Relaxed structures from a DFT study of Se on N's site at the I2 stacking fault on (0001) in AlN (P63mc)

They can include metastable forms and reference structures, such as a clean host or a free molecule. Learned potentials proposed many of the starting structures, and made any amorphous part.

A guest at one site (Al120N119Se, charge +1), relaxed in r2SCAN:
240
Lattice="9.3213 -5.3817 0 0 10.7633 0 -1.5536 -0.8969 24.9637" pbc="T T T"
Se 0 0 1.767
N 6.215 0.001 1.844
N 3.108 5.382 1.844
N 4.674 -2.698 1.862
N 7.744 -2.626 1.858
N 3.176 -0.011 1.858
N 7.724 2.638 1.858
N 4.648 2.684 1.862
N 1.578 2.756 1.858
N 0.001 5.397 1.862
N 6.147 5.371 1.858
N 1.598 8.02 1.858
Al 6.222 -3.591 2.467
Al 4.716 -0.91 2.461
Al 7.753 -0.842 2.461
Al 3.1 1.79 2.467
Al 6.176 1.754 2.461
Al 1.569 4.539 2.461
Al 4.607 4.471 2.461
Al 3.147 7.136 2.461
Al 0.001 7.184 2.467
Al 1.84 -1.062 2.585
Al 0.001 2.125 2.586
Al 7.482 4.32 2.585
N 6.22 -3.59 4.365
N 1.59 -0.917 4.416
N 4.668 -0.899 4.36
N 7.767 -0.889 4.36
N 0.001 1.836 4.416
N 3.102 1.791 4.365
N 6.209 1.79 4.36
N 1.555 4.493 4.36
N 4.654 4.482 4.36
N 7.732 4.464 4.416
N 0.001 7.182 4.365
N 3.114 7.171 4.36
Al 4.663 -2.692 4.97
Al 7.748 -2.673 5.002
Al 0 0 4.956
Al 3.133 0.01 5.002
Al 6.215 0.001 4.977
Al 1.575 2.709 5.002
Al 4.659 2.69 4.971
Al 7.763 2.665 5.002
Al 0.001 5.385 4.97
Al 3.108 5.382 4.977
Al 6.189 5.391 5.002
Al 1.559 8.046 5.002
N 0 0.001 6.847
N 4.66 -2.69 6.861
N 7.761 -2.686 6.878
N 3.115 0.005 6.878
N 6.215 0 6.864
N 1.561 2.696 6.878
N 4.662 2.692 6.861
N 7.768 2.683 6.878
N 0 5.381 6.861
N 3.108 5.382 6.864
N 6.207 5.386 6.878
N 1.554 8.064 6.878
Al 6.209 -3.584 7.479
Al 1.554 -0.896 7.463
Al 4.665 -0.899 7.474
Al 7.768 -0.892 7.474
Al 0 1.794 7.463
Al 3.113 1.798 7.479
Al 6.211 1.792 7.474
Al 1.554 4.49 7.474
Al 4.657 4.483 7.474
Al 7.768 4.485 7.464
Al 0 7.17 7.479
Al 3.112 7.174 7.474
N 6.213 -3.587 9.362
N 1.553 -0.896 9.352
N 4.663 -0.898 9.36
N 7.769 -0.894 9.36
N 0.001 1.793 9.352
N 3.109 1.795 9.362
N 6.212 1.794 9.36
N 1.553 4.488 9.36
N 4.659 4.484 9.36
N 7.769 4.486 9.353
N 0 7.174 9.362
N 3.11 7.176 9.36
Al 4.661 -2.691 9.962
Al 7.769 -2.691 9.955
Al 0 0 9.955
Al 3.107 0 9.955
Al 6.215 0 9.96
Al 1.553 2.691 9.955
Al 4.661 2.691 9.962
Al 7.767 2.692 9.956
Al 0 5.382 9.962
Al 3.107 5.382 9.96
Al 6.215 5.381 9.956
Al 1.554 8.074 9.955
N 4.661 -2.691 11.861
N 7.769 -2.691 11.857
N 0 0 11.856
N 3.107 0 11.857
N 6.215 0 11.86
N 1.554 2.691 11.857
N 4.662 2.692 11.861
N 7.768 2.692 11.858
N 0 5.382 11.861
N 3.107 5.383 11.86
N 6.215 5.381 11.858
N 1.554 8.074 11.857
Al 7.768 -4.485 12.465
Al 3.107 -1.793 12.465
Al 6.215 -1.795 12.465
Al 1.554 0.897 12.464
Al 4.661 0.897 12.465
Al 7.768 0.898 12.466
Al 0.001 3.587 12.465
Al 3.107 3.588 12.465
Al 6.215 3.589 12.467
Al 1.553 6.28 12.465
Al 4.662 6.278 12.466
Al 0 8.97 12.465
N 7.768 -4.486 14.369
N 3.106 -1.793 14.368
N 6.215 -1.795 14.368
N 1.553 0.897 14.369
N 4.662 0.898 14.368
N 7.768 0.899 14.37
N 0 3.587 14.368
N 3.108 3.589 14.368
N 6.216 3.589 14.371
N 1.553 6.28 14.368
N 4.662 6.278 14.37
N -0.001 8.971 14.369
Al 6.216 -3.588 14.972
Al 1.553 -0.897 14.971
Al 4.661 -0.897 14.967
Al 7.768 -0.897 14.967
Al -0.001 1.794 14.971
Al 3.107 1.794 14.967
Al 6.214 1.796 14.972
Al 1.554 4.485 14.967
Al 4.662 4.484 14.972
Al 7.768 4.485 14.974
Al 0.001 7.178 14.972
Al 3.107 7.176 14.967
N 6.217 -3.588 16.868
N 1.552 -0.898 16.867
N 4.661 -0.897 16.859
N 7.768 -0.896 16.858
N -0.002 1.794 16.867
N 3.107 1.794 16.858
N 6.214 1.797 16.868
N 1.554 4.485 16.859
N 4.663 4.483 16.868
N 7.768 4.485 16.872
N 0.001 7.179 16.868
N 3.108 7.176 16.858
Al 3.11 -1.795 17.446
Al 6.215 -1.79 17.446
Al 1.556 0.898 17.444
Al 4.658 0.896 17.446
Al 7.768 0.895 17.444
Al 0 3.591 17.446
Al 3.105 3.586 17.446
Al 1.557 6.278 17.446
Al 4.659 6.28 17.444
Al 7.768 -4.486 17.458
Al 6.216 3.589 17.458
Al -0.001 8.971 17.458
N 3.112 -1.796 19.341
N 6.215 -1.788 19.341
N 1.558 0.9 19.337
N 4.656 0.895 19.341
N 7.768 0.892 19.337
N 0 3.593 19.341
N 3.103 3.585 19.341
N 1.559 6.277 19.341
N 4.657 6.282 19.337
N 7.768 -4.487 19.366
N 6.217 3.589 19.366
N -0.002 8.971 19.366
Al 6.202 -3.579 19.918
Al 1.568 -0.89 19.918
Al 4.661 -0.897 19.931
Al 7.768 -0.898 19.932
Al 0.013 1.803 19.918
Al 3.108 1.795 19.932
Al 6.213 1.779 19.918
Al 1.554 4.485 19.931
Al 4.647 4.492 19.918
Al 0.002 7.161 19.918
Al 3.107 7.176 19.932
Al 7.768 4.485 19.951
N 6.195 -3.571 21.81
N 1.578 -0.887 21.81
N 4.661 -0.897 21.83
N 7.768 -0.897 21.833
N 0.02 1.81 21.81
N 3.108 1.795 21.833
N 6.211 1.769 21.81
N 1.554 4.485 21.83
N 4.637 4.494 21.81
N 0.004 7.151 21.81
N 3.107 7.176 21.833
N 7.768 4.485 21.902
Al 7.768 -4.416 22.35
Al 6.155 3.554 22.35
Al 0.06 8.936 22.35
Al 3.117 -1.796 22.42
Al 6.212 -1.784 22.42
Al 1.557 0.899 22.419
Al 4.654 0.89 22.42
Al 7.768 0.895 22.419
Al 0.003 3.598 22.42
Al 3.098 3.586 22.42
Al 1.561 6.272 22.42
Al 4.659 6.281 22.419
N 7.768 -4.426 24.235
N 6.164 3.559 24.235
N 0.051 8.941 24.235
N 3.115 -1.8 24.321
N 6.217 -1.783 24.321
N 1.543 0.891 24.33
N 4.651 0.894 24.321
N 7.768 0.91 24.33
N -0.001 3.598 24.321
N 3.1 3.582 24.321
N 1.564 6.276 24.321
N 4.672 6.273 24.33
Al 7.768 4.485 24.391
Al 6.219 -3.575 24.907
Al 1.563 -0.906 24.907
Al 4.661 -0.896 24.908
Al 7.768 -0.888 24.917
Al -0.004 1.807 24.907
Al 3.1 1.79 24.917
Al 6.202 1.792 24.907
Al 1.554 4.485 24.908
Al 4.652 4.475 24.907
Al 0.013 7.173 24.907
Al 3.115 7.172 24.917

A guest at one site (Al120N119Se, charge +1), relaxed in r2SCAN:
240
Lattice="9.3213 -5.3817 0 0 10.7633 0 -1.5536 -0.8969 24.9637" pbc="T T T"
Al 3.107 -0.33 0.094
Al 1.268 2.856 0.094
Al 4.946 2.856 0.094
N 4.661 -2.698 1.869
N 7.761 -2.688 1.869
N 0.005 0.003 1.874
N 3.107 -0.042 1.924
N 6.209 0.003 1.874
N 1.517 2.712 1.924
N 4.697 2.712 1.924
N 7.775 2.694 1.869
N -0.006 5.386 1.869
N 3.107 5.375 1.874
N 6.22 5.386 1.869
N 1.552 8.065 1.869
Al 6.214 -3.588 2.485
Al 1.533 -0.915 2.51
Al 4.681 -0.915 2.51
Al 7.765 -0.896 2.479
Al -0.026 1.785 2.51
Al 3.107 1.794 2.464
Al 6.24 1.785 2.51
Al 1.548 4.511 2.51
Al 4.665 4.512 2.51
Al 7.77 4.486 2.479
Al 0 7.176 2.485
Al 3.107 7.173 2.479
N 6.214 -3.588 4.372
N 1.546 -0.901 4.386
N 4.668 -0.901 4.386
N 7.769 -0.898 4.369
N -0.008 1.79 4.386
N 3.107 1.794 4.355
N 6.222 1.79 4.386
N 1.553 4.493 4.386
N 4.661 4.493 4.386
N 7.767 4.484 4.369
N 0 7.176 4.372
N 3.107 7.177 4.369
Al 4.66 -2.695 4.982
Al 7.764 -2.688 4.982
Al -0.006 -0.003 4.987
Al 3.107 0 4.972
Al 6.219 -0.003 4.987
Al 1.553 2.691 4.972
Al 4.66 2.691 4.972
Al 7.772 2.693 4.982
Al -0.004 5.384 4.982
Al 3.107 5.388 4.987
Al 6.218 5.384 4.982
Al 1.553 8.068 4.982
N 4.66 -2.693 6.867
N 7.766 -2.689 6.867
N -0.002 -0.001 6.87
N 3.107 0.001 6.86
N 6.215 -0.001 6.87
N 1.554 2.69 6.86
N 4.659 2.69 6.86
N 7.769 2.693 6.867
N -0.002 5.382 6.867
N 3.107 5.383 6.87
N 6.216 5.383 6.867
N 1.554 8.071 6.867
Al 6.214 -3.587 7.468
Al 1.554 -0.897 7.464
Al 4.659 -0.897 7.463
Al 7.767 -0.897 7.469
Al 0 1.795 7.464
Al 3.107 1.794 7.463
Al 6.214 1.795 7.463
Al 1.553 4.484 7.463
Al 4.661 4.484 7.463
Al 7.768 4.485 7.469
Al 0 7.176 7.467
Al 3.107 7.176 7.469
N 6.214 -3.587 9.355
N 1.554 -0.897 9.353
N 4.659 -0.896 9.353
N 7.767 -0.897 9.356
N 0 1.794 9.353
N 3.107 1.794 9.352
N 6.214 1.795 9.352
N 1.553 4.483 9.353
N 4.661 4.484 9.352
N 7.768 4.485 9.357
N 0 7.175 9.355
N 3.107 7.175 9.356
Al 4.66 -2.69 9.949
Al 7.768 -2.691 9.949
Al 0.001 0.001 9.95
Al 3.106 0.001 9.95
Al 6.213 0.001 9.947
Al 1.553 2.69 9.95
Al 4.66 2.691 9.947
Al 7.768 2.691 9.949
Al 0 5.381 9.949
Al 3.107 5.38 9.947
Al 6.214 5.382 9.949
Al 1.553 8.073 9.949
N 4.659 -2.69 11.852
N 7.768 -2.691 11.853
N 0.001 0.001 11.855
N 3.106 0.001 11.855
N 6.212 0.001 11.851
N 1.554 2.69 11.855
N 4.66 2.691 11.851
N 7.769 2.691 11.852
N 0 5.38 11.852
N 3.107 5.38 11.851
N 6.215 5.383 11.852
N 1.553 8.073 11.853
Al 7.768 -4.484 12.457
Al 3.105 -1.793 12.457
Al 6.213 -1.793 12.452
Al 1.553 0.897 12.46
Al 4.66 0.898 12.456
Al 7.768 0.897 12.452
Al -0.001 3.586 12.457
Al 3.108 3.587 12.456
Al 6.214 3.588 12.452
Al 1.554 6.278 12.452
Al 4.66 6.279 12.452
Al 0.001 8.97 12.457
N 7.769 -4.483 14.366
N 3.104 -1.793 14.366
N 6.214 -1.793 14.356
N 1.553 0.897 14.371
N 4.659 0.899 14.365
N 7.768 0.897 14.357
N -0.001 3.585 14.366
N 3.108 3.586 14.365
N 6.214 3.588 14.356
N 1.554 6.278 14.356
N 4.66 6.279 14.357
N 0.002 8.97 14.366
Al 6.211 -3.586 14.956
Al 1.553 -0.896 14.968
Al 4.662 -0.898 14.955
Al 7.764 -0.896 14.956
Al 0.001 1.793 14.968
Al 3.106 1.793 14.968
Al 6.217 1.796 14.956
Al 1.553 4.487 14.955
Al 4.664 4.486 14.956
Al 7.766 4.484 14.955
Al 0 7.172 14.956
Al 3.106 7.172 14.956
N 4.665 -0.899 16.847
N 1.553 4.49 16.847
N 7.763 4.482 16.847
N 6.21 -3.585 16.85
N 1.553 -0.895 16.876
N 7.763 -0.895 16.85
N 0.002 1.793 16.876
N 3.105 1.793 16.876
N 6.219 1.797 16.85
N 4.665 4.487 16.85
N 0 7.17 16.85
N 3.107 7.17 16.85
Al 7.754 -4.491 17.427
Al 3.119 -1.803 17.427
Al 6.215 -1.794 17.441
Al 4.674 0.891 17.427
Al 7.768 0.897 17.44
Al -0.002 3.603 17.427
Al 3.108 3.603 17.427
Al 6.213 3.587 17.441
Al 1.553 6.28 17.441
Al 4.661 6.279 17.44
Al -0.012 8.961 17.427
Al 1.553 0.897 17.46
N 7.744 -4.494 19.319
N 3.127 -1.81 19.319
N 6.215 -1.794 19.342
N 4.684 0.888 19.319
N 7.768 0.897 19.339
N -0.004 3.613 19.319
N 3.111 3.613 19.319
N 6.213 3.587 19.342
N 1.553 6.279 19.342
N 4.661 6.279 19.339
N -0.02 8.953 19.319
N 1.553 0.897 19.411
Al 6.205 -3.585 19.929
Al 1.553 -0.966 19.858
Al 4.663 -0.898 19.928
Al 7.761 -0.89 19.929
Al -0.06 1.828 19.858
Al 3.167 1.828 19.858
Al 6.224 1.796 19.929
Al 1.553 4.488 19.928
Al 4.667 4.492 19.929
Al 7.765 4.483 19.928
Al -0.003 7.166 19.929
Al 3.11 7.166 19.929
N 1.553 -0.955 21.744
N -0.051 1.823 21.744
N 3.157 1.823 21.744
N 6.206 -3.581 21.83
N 4.65 -0.891 21.839
N 7.758 -0.894 21.83
N 6.222 1.801 21.83
N 1.553 4.472 21.839
N 4.67 4.488 21.83
N 7.779 4.491 21.839
N 0.002 7.165 21.83
N 3.105 7.165 21.83
Al 1.553 0.897 21.9
Al 7.759 -4.475 22.416
Al 3.103 -1.807 22.416
Al 6.207 -1.79 22.426
Al 4.669 0.907 22.416
Al 7.768 0.897 22.417
Al -0.013 3.59 22.416
Al 3.12 3.59 22.416
Al 6.222 3.592 22.426
Al 1.553 6.27 22.426
Al 4.661 6.279 22.417
Al 0.004 8.957 22.416
Se 1.553 0.897 24.239
N 7.7 -4.473 24.331
N 3.131 -1.858 24.331
N 6.201 -1.786 24.334
N 4.728 0.908 24.331
N 7.768 0.897 24.317
N -0.044 3.641 24.331
N 3.151 3.641 24.331
N 6.227 3.595 24.334
N 1.553 6.264 24.334
N 4.66 6.279 24.317
N -0.024 8.905 24.331
Al 6.16 -3.574 24.934
Al -1.546 -0.893 24.939
Al 4.653 -0.893 24.939
Al 7.728 -0.857 24.934
Al 6.268 1.808 24.934
Al 1.553 4.476 24.939
Al 4.7 4.525 24.934
Al -0.015 7.122 24.934
Al 3.122 7.122 24.934
